Relaxed structures from a DFT study of atomic H adsorbed on Si-terminated tetragonal MoSi2(112) precovered with 9.7 F per nm²

They can include metastable forms and reference structures, such as a clean host or a free molecule. Learned potentials proposed many of the starting structures, and made any amorphous part.

A slab (F12HMo24Si60), relaxed in rev-vdW-DF2 with the first 48 atoms held:
97
Lattice="12.8556 0 0 -3.222 9.6417 0 0 0 25" pbc="T T F"
Si 3.178 3.18 6
Si 9.606 3.18 6
Si -0.039 6.394 6
Si 6.389 6.394 6
Si 3.172 9.608 6
Si 9.6 9.608 6
Si 5.609 2.397 6.673
Si 12.036 2.397 6.673
Si 2.392 5.611 6.673
Si 8.82 5.611 6.673
Si -0.825 8.825 6.673
Si 5.603 8.825 6.673
Mo 1.581 1.583 7.321
Mo 8.009 1.583 7.321
Mo 4.793 4.797 7.321
Mo 11.22 4.797 7.321
Mo 1.576 8.011 7.321
Mo 8.004 8.011 7.321
Si 3.982 0.769 7.968
Si 10.41 0.769 7.968
Si 0.765 3.983 7.968
Si 7.193 3.983 7.968
Si 3.977 7.197 7.968
Si 10.404 7.197 7.968
Si 3.196 3.199 8.641
Si 9.624 3.199 8.641
Si -0.02 6.413 8.641
Si 6.407 6.413 8.641
Si 3.191 9.627 8.641
Si 9.619 9.627 8.641
Mo 5.597 2.385 9.289
Mo 12.024 2.385 9.289
Mo 2.38 5.599 9.289
Mo 8.808 5.599 9.289
Mo -0.836 8.813 9.289
Mo 5.591 8.813 9.289
Si 1.57 1.571 9.937
Si 7.997 1.571 9.937
Si 4.781 4.785 9.937
Si 11.209 4.785 9.937
Si 1.564 7.999 9.937
Si 7.992 7.999 9.937
Si 4 0.787 10.609
Si 10.428 0.787 10.609
Si 0.784 4.001 10.609
Si 7.212 4.001 10.609
Si 3.995 7.215 10.609
Si 10.423 7.215 10.609
Mo 9.593 3.175 11.195
Mo 6.367 6.41 11.225
Mo 9.606 9.589 11.19
Mo 3.197 3.195 11.258
Mo -0.01 6.417 11.286
Mo 3.198 9.615 11.255
Si 5.626 2.403 11.874
Si 12.054 2.382 11.937
Si 2.377 5.615 11.895
Si 5.616 8.848 11.868
Si 8.816 5.606 11.952
Si -0.835 8.828 11.976
Si 1.622 8.068 12.563
Si 1.556 1.557 12.729
Si 11.131 4.69 12.691
Si 4.808 4.777 12.743
Si 8.008 8.003 12.728
Si 8.031 1.574 12.793
Mo 4.06 0.824 13.143
Mo 10.462 0.811 13.154
Mo 0.833 4.017 13.159
Mo 7.22 4.029 13.173
Mo -2.397 7.25 13.216
Mo 4.004 7.238 13.203
Si 0.002 0.001 13.728
Si 3.23 3.11 13.8
Si 9.629 3.196 13.792
Si -0.199 6.134 13.802
Si 6.405 6.413 13.76
Si 3.188 9.575 13.821
Si 5.863 2.358 14.49
Si 2.732 5.382 14.455
Si 5.917 8.758 14.483
H 3.621 6.912 14.899
F 3.015 0.068 15.094
F -0.208 2.995 15.087
F 9.366 6.162 15.121
Si -1.103 8.303 15.089
Si 11.546 1.731 15.319
Si 8.114 5.05 15.356
F 0.343 7.353 15.368
F 5.712 2.28 16.097
F 2.532 5.309 16.057
F 5.768 8.732 16.086
F 12.48 0.747 16.227
F 7.111 5.947 16.275
F 10.617 2.316 16.482
F 8.716 4.106 16.498
F -1.695 8.261 16.56

A slab (F12HMo24Si60), relaxed in rev-vdW-DF2 with the first 48 atoms held:
97
Lattice="12.8556 0 0 -3.222 9.6417 0 0 0 25" pbc="T T F"
Si 3.178 3.18 6
Si 9.606 3.18 6
Si -0.039 6.394 6
Si 6.389 6.394 6
Si 3.172 9.608 6
Si 9.6 9.608 6
Si 5.609 2.397 6.673
Si 12.036 2.397 6.673
Si 2.392 5.611 6.673
Si 8.82 5.611 6.673
Si -0.825 8.825 6.673
Si 5.603 8.825 6.673
Mo 1.581 1.583 7.321
Mo 8.009 1.583 7.321
Mo 4.793 4.797 7.321
Mo 11.22 4.797 7.321
Mo 1.576 8.011 7.321
Mo 8.004 8.011 7.321
Si 3.982 0.769 7.968
Si 10.41 0.769 7.968
Si 0.765 3.983 7.968
Si 7.193 3.983 7.968
Si 3.977 7.197 7.968
Si 10.404 7.197 7.968
Si 3.196 3.199 8.641
Si 9.624 3.199 8.641
Si -0.02 6.413 8.641
Si 6.407 6.413 8.641
Si 3.191 9.627 8.641
Si 9.619 9.627 8.641
Mo 5.597 2.385 9.289
Mo 12.024 2.385 9.289
Mo 2.38 5.599 9.289
Mo 8.808 5.599 9.289
Mo -0.836 8.813 9.289
Mo 5.591 8.813 9.289
Si 1.57 1.571 9.937
Si 7.997 1.571 9.937
Si 4.781 4.785 9.937
Si 11.209 4.785 9.937
Si 1.564 7.999 9.937
Si 7.992 7.999 9.937
Si 4 0.787 10.609
Si 10.428 0.787 10.609
Si 0.784 4.001 10.609
Si 7.212 4.001 10.609
Si 3.995 7.215 10.609
Si 10.423 7.215 10.609
Mo 9.611 3.183 11.237
Mo -0.031 6.395 11.215
Mo 6.388 6.393 11.224
Mo 3.192 3.2 11.252
Mo 3.17 9.621 11.264
Mo 9.62 9.621 11.293
Si 5.595 2.393 11.876
Si 2.387 5.627 11.85
Si 5.603 8.814 11.854
Si 12.024 2.4 11.97
Si 8.824 5.581 11.983
Si -0.832 8.805 11.996
Si 1.639 1.633 12.524
Si -1.609 4.82 12.577
Si 7.951 1.542 12.681
Si 7.919 7.907 12.657
Si 4.775 4.793 12.76
Si 1.56 8.003 12.757
Mo 0.818 4.026 13.137
Mo 3.997 7.211 13.116
Mo 4.024 0.822 13.162
Mo 10.416 0.814 13.162
Mo 7.206 3.998 13.18
Mo -2.383 7.24 13.247
Si 0.015 6.325 13.745
Si 9.501 3.124 13.761
Si 3.147 3.154 13.819
Si 6.333 6.422 13.809
Si 9.388 9.377 13.805
Si 3.149 9.573 13.85
H 10.552 4.182 14.248
Si 2.54 5.607 14.449
Si 5.646 2.506 14.495
Si 5.588 8.946 14.486
F -0.307 3.222 15.035
Si 11.608 1.825 15.051
F 9.32 6.111 15.148
F -0.263 9.561 15.113
F 0.315 0.901 15.179
Si -1.143 8.154 15.346
Si 8.106 4.954 15.371
F 5.543 2.415 16.106
F 2.466 5.568 16.06
F 5.567 8.835 16.095
F -0.044 7.299 16.187
F 8.867 3.947 16.387
F 7.137 5.722 16.411
F -2.148 8.497 16.545
F 11.194 1.792 16.582

A slab (F12HMo24Si60), relaxed in rev-vdW-DF2 with the first 48 atoms held:
97
Lattice="12.8556 0 0 -3.222 9.6417 0 0 0 25" pbc="T T F"
Si 3.178 3.18 6
Si 9.606 3.18 6
Si -0.039 6.394 6
Si 6.389 6.394 6
Si 3.172 9.608 6
Si 9.6 9.608 6
Si 5.609 2.397 6.673
Si 12.036 2.397 6.673
Si 2.392 5.611 6.673
Si 8.82 5.611 6.673
Si -0.825 8.825 6.673
Si 5.603 8.825 6.673
Mo 1.581 1.583 7.321
Mo 8.009 1.583 7.321
Mo 4.793 4.797 7.321
Mo 11.22 4.797 7.321
Mo 1.576 8.011 7.321
Mo 8.004 8.011 7.321
Si 3.982 0.769 7.968
Si 10.41 0.769 7.968
Si 0.765 3.983 7.968
Si 7.193 3.983 7.968
Si 3.977 7.197 7.968
Si 10.404 7.197 7.968
Si 3.196 3.199 8.641
Si 9.624 3.199 8.641
Si -0.02 6.413 8.641
Si 6.407 6.413 8.641
Si 3.191 9.627 8.641
Si 9.619 9.627 8.641
Mo 5.597 2.385 9.289
Mo 12.024 2.385 9.289
Mo 2.38 5.599 9.289
Mo 8.808 5.599 9.289
Mo -0.836 8.813 9.289
Mo 5.591 8.813 9.289
Si 1.57 1.571 9.937
Si 7.997 1.571 9.937
Si 4.781 4.785 9.937
Si 11.209 4.785 9.937
Si 1.564 7.999 9.937
Si 7.992 7.999 9.937
Si 4 0.787 10.609
Si 10.428 0.787 10.609
Si 0.784 4.001 10.609
Si 7.212 4.001 10.609
Si 3.995 7.215 10.609
Si 10.423 7.215 10.609
Mo 3.2 3.204 11.249
Mo 9.606 3.179 11.232
Mo -0.032 6.388 11.219
Mo 6.37 6.403 11.228
Mo 3.175 9.604 11.268
Mo 9.628 9.619 11.28
Si 5.614 2.398 11.879
Si 2.382 5.628 11.863
Si 5.582 8.835 11.861
Si 12.039 2.386 11.96
Si 8.825 5.603 11.963
Si -0.844 8.808 12.006
Si 1.648 1.64 12.515
Si 4.789 4.781 12.747
Si 11.224 4.797 12.656
Si 7.97 7.948 12.656
Si 1.559 8.005 12.721
Si 8.011 1.565 12.788
Mo 10.438 0.78 13.129
Mo 0.826 4.023 13.138
Mo 4.036 0.817 13.159
Mo 7.207 4.023 13.179
Mo 4.001 7.219 13.201
Mo -2.394 7.254 13.246
Si -0.01 6.306 13.741
Si 3.185 3.121 13.817
Si 9.582 3.308 13.759
Si 6.4 6.391 13.778
Si 3.194 9.576 13.834
Si 9.44 9.482 13.868
Si 5.804 2.373 14.492
Si 2.626 5.475 14.451
Si 5.923 8.712 14.476
H 3.727 6.899 14.914
F 0.632 0.801 14.961
Si 11.286 2.116 14.969
F -0.263 3.176 15.006
F -0.141 9.506 15.111
F 9.32 6.1 15.189
Si -1.128 8.166 15.343
Si 8.097 4.959 15.398
F 5.672 2.317 16.102
F 2.444 5.382 16.051
F -0.042 7.225 16.126
F 5.787 8.715 16.08
F 7.089 5.764 16.379
F 11.083 1.933 16.533
F 8.774 3.961 16.469
F -2.066 8.521 16.587

A slab (F12HMo24Si60), relaxed in rev-vdW-DF2 with the first 48 atoms held:
97
Lattice="12.8556 0 0 -3.222 9.6417 0 0 0 25" pbc="T T F"
Si 3.178 3.18 6
Si 9.606 3.18 6
Si -0.039 6.394 6
Si 6.389 6.394 6
Si 3.172 9.608 6
Si 9.6 9.608 6
Si 5.609 2.397 6.673
Si 12.036 2.397 6.673
Si 2.392 5.611 6.673
Si 8.82 5.611 6.673
Si -0.825 8.825 6.673
Si 5.603 8.825 6.673
Mo 1.581 1.583 7.321
Mo 8.009 1.583 7.321
Mo 4.793 4.797 7.321
Mo 11.22 4.797 7.321
Mo 1.576 8.011 7.321
Mo 8.004 8.011 7.321
Si 3.982 0.769 7.968
Si 10.41 0.769 7.968
Si 0.765 3.983 7.968
Si 7.193 3.983 7.968
Si 3.977 7.197 7.968
Si 10.404 7.197 7.968
Si 3.196 3.199 8.641
Si 9.624 3.199 8.641
Si -0.02 6.413 8.641
Si 6.407 6.413 8.641
Si 3.191 9.627 8.641
Si 9.619 9.627 8.641
Mo 5.597 2.385 9.289
Mo 12.024 2.385 9.289
Mo 2.38 5.599 9.289
Mo 8.808 5.599 9.289
Mo -0.836 8.813 9.289
Mo 5.591 8.813 9.289
Si 1.57 1.571 9.937
Si 7.997 1.571 9.937
Si 4.781 4.785 9.937
Si 11.209 4.785 9.937
Si 1.564 7.999 9.937
Si 7.992 7.999 9.937
Si 4 0.787 10.609
Si 10.428 0.787 10.609
Si 0.784 4.001 10.609
Si 7.212 4.001 10.609
Si 3.995 7.215 10.609
Si 10.423 7.215 10.609
Mo 9.601 3.171 11.229
Mo -0.036 6.392 11.22
Mo 6.393 6.404 11.215
Mo 3.206 3.205 11.262
Mo 3.173 9.622 11.26
Mo 9.62 9.617 11.273
Si 5.594 2.412 11.9
Si 2.415 5.598 11.873
Si 5.595 8.831 11.851
Si 12.032 2.392 11.974
Si 8.816 5.606 11.966
Si -0.85 8.812 12.019
Si 1.621 1.617 12.478
Si 4.799 4.817 12.687
Si 11.224 4.785 12.652
Si 7.952 7.945 12.659
Si 1.544 8.01 12.719
Si 8.01 1.569 12.755
Mo 10.43 0.775 13.131
Mo 0.837 4.023 13.136
Mo 3.995 7.235 13.116
Mo 4.029 0.829 13.165
Mo 7.216 4.016 13.175
Mo -2.41 7.251 13.246
Si -0.071 6.345 13.734
Si 3.077 3.081 13.845
Si 9.586 3.312 13.758
Si 6.33 6.382 13.785
Si 3.197 9.546 13.832
Si 9.431 9.483 13.85
H 4.131 4.156 14.356
Si 2.257 5.913 14.443
Si 5.891 2.292 14.491
Si 5.78 8.784 14.468
F 0.659 0.827 14.894
Si 11.283 2.117 14.974
F -0.274 3.18 15.033
F 9.317 6.109 15.17
F -0.157 9.445 15.155
Si 8.087 4.972 15.387
Si -1.214 8.169 15.386
F 2.318 5.757 16.045
F 5.746 2.257 16.1
F 5.681 8.748 16.076
F -0.251 7.167 16.235
F 7.097 5.799 16.367
F 11.064 1.918 16.535
F 8.763 3.978 16.463
F -2.192 8.604 16.576
